Relaxed structures: Lu4S3O4

In Lu4S3O4, a fraction x of the Lu atoms was replaced by Sc. Every composition used one cell of 11 atoms with 4 of these sites, and the atoms and the lattice relaxed.

Lu4S3O4 (Amm2), relaxed in HSE06:
{"group": "Amm2", "cell": {"a": 8.059, "b": 3.69, "c": 11.865}, "sites": [["Lu", "2a", 0, 0, 0.0007], ["Lu", "2b", 0.5, 0, 0.0174], ["Lu", "4c", 0.2364, 0, 0.6856], ["O", "2a", 0, 0, 0.5946], ["O", "2b", 0.5, 0, 0.6194], ["O", "4c", 0.2453, 0, 0.0838], ["S", "2a", 0, 0, 0.3196], ["S", "4c", 0.368, 0, 0.3503]]}

Lu3ScS3O4 (Amm2), relaxed in PBEsol:
{"group": "Amm2", "cell": {"a": 7.925, "b": 3.617, "c": 11.568}, "sites": [["Lu", "2b", 0.5, 0, 0.0132], ["Lu", "4c", 0.2353, 0, 0.687], ["O", "2a", 0, 0, 0.5909], ["O", "2b", 0.5, 0, 0.6202], ["O", "4c", 0.24, 0, 0.0805], ["S", "2a", 0, 0, 0.3247], ["S", "4c", 0.3629, 0, 0.3498], ["Sc", "2a", 0, 0, 0.0072]]}

Lu2Sc2S3O4 (Amm2), relaxed in PBEsol:
{"group": "Amm2", "cell": {"a": 7.868, "b": 3.571, "c": 11.447}, "sites": [["Lu", "4c", 0.2372, 0, 0.6873], ["O", "2a", 0, 0, 0.5903], ["O", "2b", 0.5, 0, 0.616], ["O", "4c", 0.2457, 0, 0.0781], ["S", "2a", 0, 0, 0.3226], ["S", "4c", 0.3638, 0, 0.3538], ["Sc", "2a", 0, 0, 0.0048], ["Sc", "2b", 0.5, 0, 0.0187]]}

Lu2Sc2S3O4 (Amm2), relaxed in r2SCAN:
{"group": "Amm2", "cell": {"a": 7.953, "b": 3.591, "c": 11.536}, "sites": [["Lu", "4c", 0.2371, 0, 0.6867], ["O", "2a", 0, 0, 0.5911], ["O", "2b", 0.5, 0, 0.616], ["O", "4c", 0.2459, 0, 0.0781], ["S", "2a", 0, 0, 0.3231], ["S", "4c", 0.3664, 0, 0.353], ["Sc", "2a", 0, 0, 0.0054], ["Sc", "2b", 0.5, 0, 0.0197]]}

LuSc3S3O4 (Amm2), unstable to distortion according to a learned potential, relaxed in PBEsol:
{"group": "Amm2", "cell": {"a": 7.734, "b": 3.546, "c": 11.423}, "sites": [["Lu", "2a", 0, 0, 0.9966], ["O", "2a", 0, 0, 0.5991], ["O", "2b", 0.5, 0, 0.6197], ["O", "4c", 0.2506, 0, 0.086], ["S", "2a", 0, 0, 0.3156], ["S", "4c", 0.3603, 0, 0.3509], ["Sc", "2b", 0.5, 0, 0.0209], ["Sc", "4c", 0.2394, 0, 0.6826]]}

LuSc3S3O4 (Amm2), unstable to distortion according to a learned potential, relaxed in r2SCAN:
{"group": "Amm2", "cell": {"a": 7.821, "b": 3.566, "c": 11.513}, "sites": [["Lu", "2a", 0, 0, 0.9975], ["O", "2a", 0, 0, 0.5996], ["O", "2b", 0.5, 0, 0.6193], ["O", "4c", 0.2507, 0, 0.0857], ["S", "2a", 0, 0, 0.3168], ["S", "4c", 0.3633, 0, 0.3503], ["Sc", "2b", 0.5, 0, 0.0218], ["Sc", "4c", 0.2392, 0, 0.682]]}

Sc4S3O4 (Amm2), relaxed in HSE06:
{"group": "Amm2", "cell": {"a": 7.81, "b": 3.508, "c": 11.317}, "sites": [["O", "2a", 0, 0, 0.598], ["O", "2b", 0.5, 0, 0.619], ["O", "4c", 0.246, 0, 0.082], ["S", "2a", 0, 0, 0.3244], ["S", "4c", 0.3649, 0, 0.3485], ["Sc", "2a", 0, 0, 0.0053], ["Sc", "2b", 0.5, 0, 0.0195], ["Sc", "4c", 0.2378, 0, 0.6818]]}
